Relaxed surfaces of NiFe2O4 (Imma)

Miller indices refer to the conventional cell with roughly a = 5.9 Å, b = 5.9 Å, c = 8.3 Å. A slab's termination, or an adsorbate's site, needn't be the most stable one. Unless it was free, the lattice is the bulk crystal's, which may come from another functional.

A (211) slab (20 Fe, 10 Ni and 40 O atoms, net moment 19.8 μB), relaxed in r2SCAN with the first 23 atoms held:
70
Lattice="5.8645 0 0 2.8702 9.7305 0 0 0 26.0925" pbc="T T F"
Fe 4.363 5.749 11.152
O 7.321 7.587 11.389
O 2.881 2.718 11.498
O 5.943 2.704 11.487
O 4.341 7.605 11.488
Ni 1.478 1.343 12.086
O 1.485 4.813 12.684
O 2.944 9.7 12.674
O 5.747 9.713 12.685
O 4.37 4.831 12.783
Fe 7.327 6.668 13.02
Fe 2.934 3.558 13.34
Ni 5.866 3.558 13.34
Fe 4.369 8.423 13.34
Fe 4.405 0.449 13.661
O 1.498 2.286 13.897
O 4.382 2.304 13.996
O 2.991 7.134 13.995
O 5.794 7.147 14.006
Ni 4.39 5.773 14.594
O 2.986 4.399 15.182
O 5.789 4.412 15.193
O 4.397 9.242 15.192
Ni 4.335 2.01 7.447
O 5.729 0.785 7.628
O 4.401 5.56 7.641
O 2.966 0.78 7.654
O 7.34 5.582 7.808
Fe 4.336 7.27 8.279
Ni 2.929 4.454 8.351
Fe 5.873 4.622 8.363
Fe 7.225 9.331 8.409
Fe 1.411 1.268 8.577
O 1.412 3.135 8.907
O 4.43 3.19 8.855
O 5.927 7.993 8.933
O 2.782 8.045 8.96
Ni 7.312 6.627 9.564
O 4.419 0.41 10.2
O 2.847 5.244 10.194
O 5.91 5.268 10.216
O 1.443 0.397 10.253
Fe 4.417 2.262 10.536
Fe 1.465 3.956 10.815
Fe 2.896 8.849 10.846
Ni 5.821 8.861 10.833
O 7.281 9.252 15.288
Fe 1.517 1.355 15.496
Fe 4.416 3.152 15.852
Ni 2.905 7.972 15.861
Fe 5.851 7.974 15.897
Fe 1.445 4.842 16.192
O 5.831 1.813 16.436
O 4.422 6.721 16.397
O 3.039 1.842 16.463
O 7.301 6.696 16.47
Ni 4.425 0.478 17.101
O 4.532 3.926 17.749
O 5.883 8.899 17.673
O 1.396 3.837 17.773
O 2.743 8.823 17.758
Fe 4.483 5.859 18.126
Fe 5.922 2.644 18.264
Ni 2.929 2.69 18.273
Fe 7.412 7.249 18.394
Fe 4.321 9.46 18.425
O 4.527 1.656 18.791
O 1.408 1.518 18.886
O 2.961 6.316 18.947
O 5.903 6.508 19.004

A (013) slab (20 Fe, 10 Ni and 40 O atoms, net moment 21.8 μB), relaxed in r2SCAN with the first 23 atoms held:
70
Lattice="5.8862 0 0 -2.9431 9.7461 0 0 0 26.053" pbc="T T F"
Fe 2.943 8.898 11.104
O 2.943 7.039 11.418
O 0 7.053 11.387
O 1.529 2.216 11.498
O 4.357 2.216 11.498
Ni 2.943 3.578 12.06
O 1.529 4.939 12.621
O 4.357 4.939 12.621
O 0 0.102 12.733
O 2.943 0.116 12.702
Fe 0 8.003 13.016
Fe 1.472 1.369 13.307
Fe 4.415 1.369 13.307
Ni 2.943 6.242 13.307
Fe 0 4.482 13.598
O 0 2.622 13.912
O 2.943 2.637 13.882
O -1.529 7.546 13.993
O 1.529 7.546 13.993
Ni 2.943 8.907 14.554
O 1.414 0.523 15.116
O 4.472 0.523 15.116
O 2.943 5.446 15.197
Ni 0 2.966 7.405
O 1.403 4.126 7.595
O 4.483 4.126 7.595
O 2.943 9.123 7.666
O 0 9.075 7.774
Ni 0 5.353 8.34
Fe 2.943 7.369 8.286
Fe 1.495 0.366 8.4
Fe 4.391 0.366 8.4
Fe 2.943 3.664 8.502
O 0 1.741 8.829
O 2.943 1.77 8.788
O -1.377 6.649 8.988
O 1.377 6.649 8.988
Ni 0 8.008 9.556
O 0 4.526 10.198
O 2.943 4.528 10.215
O -1.405 9.386 10.176
O 1.405 9.386 10.176
Fe 0 2.675 10.523
Ni 2.943 0.958 10.803
Fe -1.476 5.783 10.808
Fe 1.476 5.783 10.808
O 0 5.438 15.23
Fe 2.943 3.601 15.465
Ni 0 1.799 15.811
Fe -1.472 6.715 15.806
Fe 1.472 6.715 15.806
Fe 2.943 0.103 16.147
O 1.402 3.16 16.417
O 4.484 3.16 16.417
O 2.943 7.948 16.376
O 0 7.969 16.353
Ni 0 4.503 17.08
O 2.943 1.132 17.681
O -1.381 5.879 17.654
O 1.381 5.879 17.654
O 0 0.965 17.753
Fe 2.943 8.856 18.082
Fe 1.482 2.329 18.173
Fe 4.404 2.329 18.173
Ni 0 7.388 18.246
Fe 2.943 5.259 18.395
O 0 3.357 18.786
O -1.439 8.422 18.787
O 1.439 8.422 18.787
O 2.943 3.499 18.851

A (013) slab (40 Fe, 20 Ni and 80 O atoms, net moment 40 μB), relaxed in r2SCAN:
140
Lattice="10.1807 0 0 3.4032 11.2697 0 0 0 26.6141" pbc="T T F"
Ni 6.113 10.433 7.396
O 4.248 0.125 7.616
O 6 2.372 7.596
O 7.068 5.957 7.598
O 6.875 8.791 7.608
O 9.241 0.325 7.797
O 10.97 5.875 7.816
O 12.019 8.638 7.78
O 10.352 3.059 7.864
Fe 7.445 0.993 8.081
Fe 9.121 6.307 8.081
Ni 6.992 4.048 8.325
Ni 8.453 9.735 8.337
Fe 0.63 1.357 8.428
Fe 4.421 1.77 8.434
Fe 1.615 4.173 8.445
Fe 2.406 6.912 8.406
Fe 6.088 7.329 8.419
Fe 3.136 9.822 8.383
O 4.225 7.885 8.727
O 2.588 2.349 8.757
O 3.255 5.178 8.811
O 4.894 10.807 8.757
O 9.273 7.994 8.937
O 10.1 10.74 8.937
O 7.839 2.378 9.242
O 8.614 4.962 9.238
Ni 10.994 8.961 9.518
Ni 9.467 3.303 9.746
O 6.029 4.327 10.109
O 5.18 1.512 10.214
O 6.863 7.144 10.207
O 11.91 7.238 10.19
O 12.716 9.925 10.193
O 7.69 9.972 10.19
O 10.307 1.533 10.271
O 11.139 4.284 10.269
Fe 4.223 4.875 10.393
Fe 5.898 10.515 10.448
Ni 3.45 8.172 10.732
Ni 1.831 2.532 10.782
Fe 8.468 8.192 10.792
Fe 9.332 11.018 10.796
Fe 6.785 2.567 10.858
Fe 7.625 5.383 10.855
Fe 9.331 0.236 11.199
Fe 11.038 5.91 11.179
O 4.242 6.448 11.445
O 9.269 6.457 11.446
O 5.053 9.186 11.447
O 10.12 9.236 11.353
O 2.57 0.796 11.478
O 7.558 0.758 11.451
O 3.417 3.55 11.475
O 8.428 3.608 11.499
Ni 4.279 1.771 12.024
Ni 5.957 7.435 12.003
O 5.157 0.021 12.624
O 5.963 2.731 12.629
O 6.834 5.702 12.62
O 7.663 8.401 12.615
O 0.999 2.766 12.7
O 2.673 8.423 12.679
O 1.792 5.616 12.775
O 3.505 11.231 12.789
Fe 11.062 8.958 12.982
Fe 9.403 3.31 13.052
Fe 1.743 1.008 13.336
Ni 6.828 0.983 13.312
Fe 2.587 3.83 13.307
Fe 3.431 6.652 13.278
Ni 8.527 6.677 13.302
Fe 4.289 9.465 13.307
Fe 5.952 4.35 13.562
Fe 7.696 9.972 13.632
O 3.382 2.045 13.839
O 5.072 7.699 13.826
O 4.176 4.895 13.914
O 5.904 10.507 13.935
O 8.521 1.958 13.994
O 9.392 4.929 13.985
O 10.198 7.64 13.99
O 11.095 10.53 13.999
Ni 9.398 0.226 14.611
Ni 11.077 5.89 14.59
O 1.757 4.11 15.139
O 6.927 4.053 15.115
O 2.605 6.864 15.136
O 0.932 1.212 15.169
O 6.086 1.204 15.168
O 7.797 6.903 15.163
O 3.525 9.744 15.167
O 8.638 9.694 15.261
Fe 4.317 1.75 15.436
Fe 6.024 7.424 15.415
Fe 7.73 2.278 15.759
Ni 3.344 5.129 15.833
Fe 8.57 5.093 15.756
Fe 9.426 7.912 15.818
Fe 10.291 10.738 15.822
Ni 5.128 10.759 15.882
Fe 0.952 2.785 16.221
Fe 2.679 8.415 16.166
O 4.216 3.376 16.345
O 5.048 6.127 16.343
O 3.445 0.422 16.425
O 8.492 0.517 16.407
O 10.175 6.148 16.4
O 6.043 9.006 16.421
O 11.068 8.958 16.424
O 9.326 3.334 16.505
Ni 5.888 4.358 16.868
Ni 7.765 9.97 17.096
O 6.741 2.698 17.376
O 7.516 5.283 17.373
O 8.659 8.19 17.677
O 9.485 10.937 17.677
O 1.919 2.482 17.803
O 2.586 5.312 17.857
O 3.684 8.123 17.857
O 4.353 11.045 17.887
Fe 9.267 0.331 18.195
Fe 2.768 0.748 18.208
Fe 3.56 3.487 18.17
Fe 10.934 5.89 18.18
Fe 4.544 6.303 18.186
Fe 5.441 9.108 18.231
Ni 8.363 3.613 18.289
Ni 10.306 9.195 18.277
Fe 6.234 1.353 18.533
Fe 7.91 6.668 18.533
O 4.385 1.785 18.798
O 5.003 4.601 18.75
O 6.114 7.336 18.817
O 6.74 10.292 18.834
O 8.287 1.704 19.016
O 9.355 5.289 19.019
O 11.107 7.535 18.999
O 11.884 10.139 19.006
Ni 12.645 8.497 19.219
